Relaxed surfaces of ZrAu2Br6 (C2/m)

Miller indices refer to the conventional cell with roughly a = 6.4 Å, b = 13.7 Å, c = 6.4 Å, beta = 76.0°. A slab's termination, or an adsorbate's site, needn't be the most stable one. Unless it was free, the lattice is the bulk crystal's, which may come from another functional.

A (010) slab (8 Au, 24 Br and 4 Zr atoms), relaxed in r2SCAN+rVV10 with the first 14 atoms held:
36
Lattice="8.0328 0 0 -0.0922 10.1698 0 0 0 28.1966" pbc="T T F"
Br 6.24 0.016 12.313
Zr 6.002 2.542 12.313
Br 2.177 5.101 12.313
Br 5.763 5.069 12.313
Zr 1.939 7.627 12.313
Br 1.701 10.154 12.313
Br 3.95 2.228 14.098
Br 0.02 2.857 14.098
Br 7.92 7.313 14.098
Br 3.99 7.942 14.098
Au 7.017 1.271 15.613
Au 4.986 3.814 15.613
Au 2.955 6.356 15.613
Au 0.923 8.899 15.613
Br 6.141 5.181 7.346
Br 5.769 10.073 7.346
Au 6.894 1.387 8.989
Au 5.109 3.698 8.989
Au 4.945 6.561 9
Au 6.966 8.694 9
Br 0.163 7.086 10.347
Br 3.715 8.169 10.347
Br 3.925 2.263 10.553
Br 0.046 2.822 10.553
Br 5.892 5.369 17.232
Br 6.019 9.886 17.232
Br 1.885 0.274 17.273
Br 2.085 4.811 17.273
Zr 3.946 5.333 19.242
Zr -0.068 9.922 19.242
Br -0.034 7.49 19.574
Br 3.912 7.765 19.574
Br 1.849 0.61 20.711
Br 6.208 0.634 20.651
Br 2.121 4.474 20.711
Br 5.795 4.451 20.651
